Relaxed surfaces of ZrTiO4 (P21212)

Miller indices refer to the conventional cell with roughly a = 5.1 Å, b = 4.8 Å, c = 5.6 Å. A slab's termination, or an adsorbate's site, needn't be the most stable one. Unless it was free, the lattice is the bulk crystal's, which may come from another functional.

A (111) slab (24 O, 6 Ti and 6 Zr atoms), relaxed in r2SCAN with the first 14 atoms held:
36
Lattice="6.9587 0 0 3.2261 6.6288 0 0 0 23.405" pbc="T T F"
O 0.313 0.088 9.992
O 8.135 4.935 10.457
O 5.276 4.713 10.817
O 3.119 2.867 11.125
Ti 5.092 2.98 11.54
Zr 6.705 6.259 11.518
O 7.065 2.559 11.627
O 4.993 0.941 11.825
Zr 6.959 0.37 11.973
Ti 8.572 3.649 11.951
O 1.966 0.496 12.549
O 2.913 5.104 12.617
O 7.272 4.9 12.948
O 4.909 3.118 13.413
O 1.225 0.027 7.582
O 8.62 6.412 7.861
O 6.442 4.705 8.164
O 8.251 2.724 8.401
Zr 6.732 1.183 8.473
O 3.334 4.31 8.617
Ti 8.225 4.791 8.601
Ti 4.901 5.457 8.808
Zr 3.197 2.3 9.145
O 5.192 2.266 9.442
O 2.922 0.355 9.711
O 2.04 2.891 13.705
O 6.931 0.998 14.117
Ti 1.884 1.072 14.306
Zr 3.326 4.525 14.649
O 3.704 0.665 14.802
Ti 5.266 2.138 14.929
Zr 6.932 5.073 14.916
O 4.947 5.76 14.965
O 6.534 3.225 15.639
O 8.757 5.248 15.609
O 3.953 3.044 15.805

A (111) slab (24 O, 6 Ti and 6 Zr atoms), relaxed in r2SCAN with the first 14 atoms held:
36
Lattice="6.9587 0 0 3.2261 6.6288 0 0 0 23.405" pbc="T T F"
O 0.313 0.088 8.75
O 8.135 4.935 9.215
O 5.276 4.713 9.575
O 3.119 2.867 9.884
Ti 5.092 2.98 10.299
Zr 6.705 6.259 10.277
O 7.065 2.559 10.385
O 4.993 0.941 10.584
Zr 6.959 0.37 10.732
Ti 8.572 3.649 10.71
O 1.966 0.496 11.307
O 2.913 5.104 11.375
O 7.272 4.9 11.707
O 4.909 3.118 12.172
O 1.211 0.055 6.342
O 8.584 6.428 6.651
O 6.42 4.688 6.922
Zr 6.72 1.183 7.235
O 8.238 2.734 7.234
O 3.353 4.299 7.332
Ti 8.204 4.791 7.363
Ti 4.894 5.475 7.576
Zr 3.193 2.303 7.91
O 5.194 2.274 8.232
O 2.939 0.344 8.45
O 2.034 2.895 12.482
O 6.929 0.991 12.86
Ti 1.889 1.069 13.063
Zr 3.344 4.497 13.403
O 3.723 0.666 13.481
Ti 5.289 2.129 13.675
Zr 6.95 5.092 13.676
O 4.946 5.773 13.763
O 6.566 3.232 14.349
O 8.783 5.259 14.36
O 3.98 3.018 14.572

A (111) slab (24 O, 6 Ti and 6 Zr atoms), relaxed in r2SCAN with the first 12 atoms held:
36
Lattice="6.9587 0 0 3.2261 6.6288 0 0 0 23.405" pbc="T T F"
O 1.211 0.055 6.338
O 8.584 6.428 6.646
O 6.42 4.688 6.918
Zr 6.72 1.183 7.23
O 8.238 2.734 7.229
O 3.353 4.299 7.327
Ti 8.204 4.791 7.358
Ti 4.894 5.475 7.571
Zr 3.193 2.303 7.906
O 5.194 2.274 8.227
O 2.939 0.344 8.445
O 0.313 0.088 8.746
O 8.174 4.91 9.219
O 5.316 4.67 9.569
O 3.104 2.845 9.828
Ti 5.247 2.967 10.178
Zr 6.771 6.16 10.163
O 7.103 2.519 10.358
O 4.992 0.908 10.571
Zr 6.895 0.292 10.77
Ti 8.642 3.614 10.864
O 2 0.395 11.27
O 2.914 5.047 11.455
O 7.278 4.843 11.718
O 4.924 3.194 12.066
O 2.075 2.84 12.521
O 6.933 0.947 12.806
Ti 1.972 0.952 13.001
O 3.786 0.645 13.386
Ti 5.363 2.129 13.506
Zr 3.425 4.456 13.459
Zr 7.021 5.077 13.679
O 5.002 5.772 13.816
O 6.621 3.207 14.247
O 8.84 5.207 14.392
O 4.076 2.953 14.531

A (111) slab with H2O added as an adsorbate (2 H, 25 O, 6 Ti and 6 Zr atoms), relaxed in r2SCAN with the first 12 atoms held:
39
Lattice="6.9587 0 0 3.2261 6.6288 0 0 0 23.405" pbc="T T F"
O 3.98 3.018 6.338
O 8.783 5.259 6.55
O 6.566 3.232 6.561
O 4.946 5.773 7.147
Ti 5.289 2.129 7.235
Zr 6.95 5.092 7.233
O 3.723 0.666 7.429
Zr 3.344 4.497 7.506
Ti 1.889 1.069 7.847
O 6.929 0.991 8.05
O 2.034 2.895 8.428
O 4.909 3.118 8.738
O 7.213 4.887 9.19
O 2.859 5.09 9.482
O 1.967 0.466 9.589
Zr 6.869 0.352 10.078
Ti 8.605 3.619 10.128
O 4.961 0.933 10.382
O 7.029 2.57 10.518
Ti 5.154 3.005 10.638
Zr 6.705 6.221 10.703
O 3.079 2.865 11.068
O 5.282 4.675 11.336
O 8.12 4.915 11.677
O 0.307 0.13 12.078
O 2.866 0.36 12.451
O 5.196 2.297 12.706
Zr 3.21 2.304 13.116
Ti 4.884 5.466 13.314
O 3.309 4.344 13.516
Ti 8.223 4.777 13.51
Zr 6.735 1.219 13.583
O 8.196 2.764 13.722
O 6.421 4.766 13.987
O 8.623 6.42 14.269
O 1.196 0.046 14.565
H 4.169 0.592 14.935
O 3.462 1.296 15.079
H 2.605 0.789 15.152

A (111) slab with H2O added as an adsorbate (2 H, 25 O, 6 Ti and 6 Zr atoms), relaxed in r2SCAN with the first 12 atoms held:
39
Lattice="6.9587 0 0 3.2261 6.6288 0 0 0 23.405" pbc="T T F"
O 1.211 0.055 6.338
O 8.584 6.428 6.646
O 6.42 4.688 6.918
Zr 6.72 1.183 7.23
O 8.238 2.734 7.229
O 3.353 4.299 7.327
Ti 8.204 4.791 7.358
Ti 4.894 5.475 7.571
Zr 3.193 2.303 7.906
O 5.194 2.274 8.227
O 2.939 0.344 8.445
O 0.313 0.088 8.746
O 8.157 4.91 9.209
O 5.312 4.669 9.557
O 3.122 2.848 9.824
Ti 5.264 2.978 10.155
Zr 6.778 6.205 10.185
O 7.092 2.526 10.365
O 5.027 0.896 10.567
Zr 6.952 0.289 10.766
Ti 8.651 3.593 10.844
O 2.004 0.377 11.309
O 2.886 5.062 11.454
O 7.256 4.832 11.706
O 4.929 3.159 12.089
O 2.099 2.824 12.456
O 6.901 0.963 12.844
Ti 1.956 0.913 13.143
Zr 3.407 4.432 13.426
O 3.811 0.61 13.468
Ti 5.333 2.066 13.485
Zr 7.005 5.021 13.648
O 5.006 5.704 13.748
O 6.576 3.169 14.341
O 8.813 5.09 14.404
O 4.033 2.949 14.552
H 7.879 2.391 14.92
O 1.699 1.761 14.999
H 2.538 2.279 15.126

A (111) slab with H2O added as an adsorbate (2 H, 25 O, 6 Ti and 6 Zr atoms), relaxed in r2SCAN with the first 12 atoms held:
39
Lattice="6.9587 0 0 3.2261 6.6288 0 0 0 23.405" pbc="T T F"
O 3.98 3.018 6.338
O 8.783 5.259 6.55
O 6.566 3.232 6.561
O 4.946 5.773 7.147
Ti 5.289 2.129 7.235
Zr 6.95 5.092 7.233
O 3.723 0.666 7.429
Zr 3.344 4.497 7.506
Ti 1.889 1.069 7.847
O 6.929 0.991 8.05
O 2.034 2.895 8.428
O 4.909 3.118 8.738
O 7.215 4.894 9.198
O 2.861 5.09 9.484
O 1.975 0.473 9.595
Zr 6.882 0.343 10.122
Ti 8.568 3.656 10.083
O 4.967 0.916 10.335
O 7.036 2.577 10.492
Ti 5.193 3.019 10.644
Zr 6.708 6.238 10.717
O 3.05 2.857 11.066
O 5.268 4.698 11.307
O 8.115 4.917 11.672
O 0.339 0.192 12.113
O 2.944 0.337 12.521
O 5.19 2.286 12.593
Zr 3.183 2.341 12.98
Ti 4.826 5.553 13.326
O 3.311 4.355 13.508
Ti 8.196 4.79 13.51
Zr 6.656 1.251 13.707
O 8.242 2.76 13.745
O 6.359 4.706 14.032
O 8.597 6.386 14.238
O 1.139 0.057 14.588
H 5.938 3.561 14.867
O 5.678 2.633 15.262
H 5.84 2.628 16.21

A (111) slab with H2O added as an adsorbate (2 H, 25 O, 6 Ti and 6 Zr atoms), relaxed in r2SCAN with the first 12 atoms held:
39
Lattice="6.9587 0 0 3.2261 6.6288 0 0 0 23.405" pbc="T T F"
O 1.211 0.055 6.338
O 8.584 6.428 6.646
O 6.42 4.688 6.918
Zr 6.72 1.183 7.23
O 8.238 2.734 7.229
O 3.353 4.299 7.327
Ti 8.204 4.791 7.358
Ti 4.894 5.475 7.571
Zr 3.193 2.303 7.906
O 5.194 2.274 8.227
O 2.939 0.344 8.445
O 0.313 0.088 8.746
O 8.166 4.89 9.224
O 5.299 4.669 9.573
O 3.092 2.85 9.842
Zr 6.771 6.162 10.151
Ti 5.21 2.995 10.273
O 7.077 2.539 10.392
O 4.991 0.907 10.542
Zr 6.891 0.31 10.763
Ti 8.618 3.596 10.829
O 2.005 0.396 11.264
O 2.874 5.069 11.446
O 7.247 4.851 11.716
O 4.924 3.156 12.13
O 2.065 2.855 12.509
O 6.961 0.984 12.807
Ti 1.95 0.976 12.977
Zr 3.43 4.455 13.403
O 3.736 0.639 13.487
Zr 6.986 5.1 13.65
Ti 5.371 2.125 13.744
O 4.977 5.751 13.795
O 6.603 3.269 14.385
O 8.836 5.21 14.391
O 4.02 3.008 14.58
H 9.052 6.558 15.156
O 5.759 0.892 15.44
H 6.564 1.148 15.898

A (111) slab with H2O added as an adsorbate (2 H, 25 O, 6 Ti and 6 Zr atoms), relaxed in r2SCAN with the first 12 atoms held:
39
Lattice="6.9587 0 0 3.2261 6.6288 0 0 0 23.405" pbc="T T F"
O 3.98 3.018 6.338
O 8.783 5.259 6.55
O 6.566 3.232 6.561
O 4.946 5.773 7.147
Ti 5.289 2.129 7.235
Zr 6.95 5.092 7.233
O 3.723 0.666 7.429
Zr 3.344 4.497 7.506
Ti 1.889 1.069 7.847
O 6.929 0.991 8.05
O 2.034 2.895 8.428
O 4.909 3.118 8.738
O 7.225 4.898 9.205
O 2.881 5.093 9.503
O 1.963 0.491 9.606
Zr 6.855 0.374 10.115
Ti 8.611 3.626 10.111
O 4.934 0.895 10.24
O 7.069 2.562 10.48
Ti 5.153 3.031 10.631
Zr 6.68 6.231 10.706
O 3.096 2.868 11.112
O 5.234 4.739 11.285
O 8.077 4.886 11.691
O 0.217 0.169 12.19
O 5.281 2.235 12.409
O 2.933 0.365 12.552
Zr 3.351 2.308 13.131
Ti 4.746 5.593 13.293
O 3.314 4.328 13.537
Ti 8.062 4.578 13.467
Zr 6.607 1.306 13.746
O 8.209 2.689 13.685
O 6.319 4.668 13.938
O 8.545 6.229 14.399
O 1.073 0.086 14.592
O 4.72 2.024 14.864
H 7.823 6.591 14.926
H 4.804 2.865 15.328

A (111) slab with NH3 added as an adsorbate (3 H, 1 N, 24 O, 6 Ti and 6 Zr atoms), relaxed in r2SCAN with the first 12 atoms held:
40
Lattice="6.9587 0 0 3.2261 6.6288 0 0 0 23.405" pbc="T T F"
O 3.98 3.018 6.338
O 8.783 5.259 6.55
O 6.566 3.232 6.561
O 4.946 5.773 7.147
Ti 5.289 2.129 7.235
Zr 6.95 5.092 7.233
O 3.723 0.666 7.429
Zr 3.344 4.497 7.506
Ti 1.889 1.069 7.847
O 6.929 0.991 8.05
O 2.034 2.895 8.428
O 4.909 3.118 8.738
O 7.214 4.891 9.197
O 2.86 5.093 9.477
O 1.979 0.465 9.596
Zr 6.889 0.339 10.141
Ti 8.564 3.668 10.079
O 4.969 0.923 10.377
O 7.038 2.567 10.503
Ti 5.194 3.008 10.631
Zr 6.705 6.227 10.731
O 3.065 2.866 11.037
O 5.279 4.675 11.313
O 8.122 4.91 11.668
O 0.341 0.163 12.115
O 2.933 0.338 12.516
O 5.169 2.288 12.689
Zr 3.154 2.346 12.942
Ti 4.838 5.522 13.357
Ti 8.179 4.789 13.522
O 3.313 4.334 13.554
Zr 6.658 1.238 13.713
O 8.23 2.756 13.753
O 6.38 4.725 14.018
O 8.597 6.383 14.262
O 1.16 0.047 14.604
H 6.07 3.39 15.429
N 6.095 2.411 15.736
H 5.231 2.182 16.213
H 6.848 2.312 16.408

A (111) slab with NH3 added as an adsorbate (3 H, 1 N, 24 O, 6 Ti and 6 Zr atoms), relaxed in r2SCAN with the first 12 atoms held:
40
Lattice="6.9587 0 0 3.2261 6.6288 0 0 0 23.405" pbc="T T F"
O 1.211 0.055 6.338
O 8.584 6.428 6.646
O 6.42 4.688 6.918
Zr 6.72 1.183 7.23
O 8.238 2.734 7.229
O 3.353 4.299 7.327
Ti 8.204 4.791 7.358
Ti 4.894 5.475 7.571
Zr 3.193 2.303 7.906
O 5.194 2.274 8.227
O 2.939 0.344 8.445
O 0.313 0.088 8.746
O 8.174 4.903 9.219
O 5.307 4.676 9.549
O 3.095 2.861 9.827
Ti 5.244 2.984 10.171
Zr 6.785 6.147 10.172
O 7.077 2.539 10.372
O 4.999 0.903 10.551
Zr 6.896 0.285 10.752
Ti 8.624 3.613 10.873
O 2.005 0.394 11.254
O 2.902 5.06 11.455
O 7.276 4.865 11.748
O 4.922 3.177 12.067
O 2.085 2.837 12.507
O 6.935 0.972 12.796
Ti 1.976 0.937 12.976
Zr 3.435 4.449 13.433
O 3.776 0.677 13.48
Ti 5.381 2.125 13.494
O 4.992 5.77 13.748
Zr 7.03 5.083 13.781
O 6.643 3.173 14.283
O 8.891 5.189 14.422
O 4.118 3 14.559
N 6.597 5.47 16.138
H 5.781 4.927 16.4
H 6.449 6.433 16.412
H 7.396 5.114 16.65

A (111) slab with NH3 added as an adsorbate (3 H, 1 N, 24 O, 6 Ti and 6 Zr atoms), relaxed in r2SCAN with the first 12 atoms held:
40
Lattice="6.9587 0 0 3.2261 6.6288 0 0 0 23.405" pbc="T T F"
O 3.98 3.018 6.338
O 8.783 5.259 6.55
O 6.566 3.232 6.561
O 4.946 5.773 7.147
Ti 5.289 2.129 7.235
Zr 6.95 5.092 7.233
O 3.723 0.666 7.429
Zr 3.344 4.497 7.506
Ti 1.889 1.069 7.847
O 6.929 0.991 8.05
O 2.034 2.895 8.428
O 4.909 3.118 8.738
O 7.21 4.899 9.194
O 2.857 5.092 9.481
O 1.961 0.472 9.593
Zr 6.849 0.358 10.054
Ti 8.612 3.586 10.142
O 4.949 0.921 10.38
O 7.031 2.565 10.528
Ti 5.105 3.008 10.652
Zr 6.683 6.22 10.698
O 3.101 2.879 11.064
O 5.294 4.676 11.354
O 8.114 4.906 11.682
O 0.321 0.097 12.064
O 2.894 0.365 12.485
O 5.214 2.288 12.668
Zr 3.272 2.244 13.248
Ti 4.88 5.473 13.329
Zr 6.785 1.244 13.52
O 3.313 4.336 13.527
Ti 8.211 4.701 13.473
O 8.191 2.769 13.653
O 6.445 4.763 14.003
O 8.627 6.419 14.306
O 1.164 0.055 14.539
H 4.651 0.357 14.771
N 3.708 1.532 15.227
H 2.929 0.983 15.591
H 4.099 2.061 15.998

A (111) slab with NH3 added as an adsorbate (3 H, 1 N, 24 O, 6 Ti and 6 Zr atoms), relaxed in r2SCAN with the first 12 atoms held:
40
Lattice="6.9587 0 0 3.2261 6.6288 0 0 0 23.405" pbc="T T F"
O 3.98 3.018 6.338
O 8.783 5.259 6.55
O 6.566 3.232 6.561
O 4.946 5.773 7.147
Ti 5.289 2.129 7.235
Zr 6.95 5.092 7.233
O 3.723 0.666 7.429
Zr 3.344 4.497 7.506
Ti 1.889 1.069 7.847
O 6.929 0.991 8.05
O 2.034 2.895 8.428
O 4.909 3.118 8.738
O 7.226 4.892 9.199
O 2.882 5.084 9.487
O 1.964 0.477 9.593
Zr 6.847 0.362 10.06
Ti 8.587 3.643 10.116
O 4.934 0.926 10.335
O 7.04 2.554 10.534
Ti 5.141 2.992 10.659
Zr 6.677 6.214 10.722
O 3.063 2.862 11.066
O 5.273 4.681 11.318
O 8.116 4.93 11.678
O 0.336 0.108 12.058
O 2.919 0.329 12.522
O 5.18 2.3 12.644
Zr 3.177 2.309 13.091
Ti 4.869 5.479 13.334
Zr 6.713 1.206 13.534
Ti 8.189 4.79 13.51
O 8.171 2.754 13.65
O 3.311 4.324 13.569
O 6.387 4.723 14.02
O 8.605 6.419 14.22
O 1.137 0.056 14.564
H 4.162 0.776 15.281
N 3.445 1.507 15.3
H 2.548 1.021 15.421
H 3.598 2.139 16.075

A (111) slab with NH3 added as an adsorbate (3 H, 1 N, 24 O, 6 Ti and 6 Zr atoms), relaxed in r2SCAN with the first 12 atoms held:
40
Lattice="6.9587 0 0 3.2261 6.6288 0 0 0 23.405" pbc="T T F"
O 1.211 0.055 6.338
O 8.584 6.428 6.646
O 6.42 4.688 6.918
Zr 6.72 1.183 7.23
O 8.238 2.734 7.229
O 3.353 4.299 7.327
Ti 8.204 4.791 7.358
Ti 4.894 5.475 7.571
Zr 3.193 2.303 7.906
O 5.194 2.274 8.227
O 2.939 0.344 8.445
O 0.313 0.088 8.746
O 8.165 4.908 9.217
O 5.323 4.667 9.566
O 3.114 2.842 9.826
Ti 5.266 2.963 10.146
Zr 6.757 6.201 10.186
O 7.115 2.519 10.348
O 5.013 0.908 10.577
Zr 6.94 0.301 10.779
Ti 8.65 3.624 10.838
O 1.998 0.383 11.303
O 2.918 5.05 11.448
O 7.281 4.837 11.7
O 4.927 3.191 12.061
O 2.08 2.839 12.507
O 6.897 0.96 12.833
Ti 1.99 0.981 13.124
O 3.826 0.635 13.395
Zr 3.437 4.446 13.43
Ti 5.36 2.104 13.456
Zr 7.033 5.062 13.645
O 5.023 5.734 13.796
O 6.587 3.225 14.276
O 8.845 5.146 14.415
O 4.084 2.957 14.536
N 1.691 1.632 15.183
H 7.891 2.324 15.158
H 2.564 2.089 15.449
H 1.459 0.891 15.832

A (111) slab (24 O, 6 Ti and 6 Zr atoms), relaxed in r2SCAN with the first 12 atoms held:
36
Lattice="6.9587 0 0 3.2261 6.6288 0 0 0 23.405" pbc="T T F"
O 3.98 3.018 6.338
O 8.783 5.259 6.55
O 6.566 3.232 6.561
O 4.946 5.773 7.147
Ti 5.289 2.129 7.235
Zr 6.95 5.092 7.233
O 3.723 0.666 7.429
Zr 3.344 4.497 7.506
Ti 1.889 1.069 7.847
O 6.929 0.991 8.05
O 2.034 2.895 8.428
O 4.909 3.118 8.738
O 7.226 4.889 9.2
O 2.88 5.085 9.487
O 1.97 0.474 9.593
Zr 6.86 0.358 10.084
Ti 8.556 3.683 10.087
O 4.941 0.92 10.329
O 7.044 2.555 10.524
Ti 5.176 2.992 10.659
Zr 6.681 6.218 10.744
O 3.052 2.859 11.055
O 5.264 4.684 11.293
O 8.109 4.92 11.677
O 0.325 0.136 12.083
O 2.92 0.334 12.527
O 5.168 2.302 12.64
Zr 3.141 2.341 12.966
Ti 4.847 5.493 13.359
Ti 8.162 4.804 13.537
Zr 6.694 1.205 13.6
O 3.312 4.319 13.579
O 8.195 2.743 13.672
O 6.376 4.695 13.994
O 8.553 6.447 14.199
O 1.136 0.058 14.567
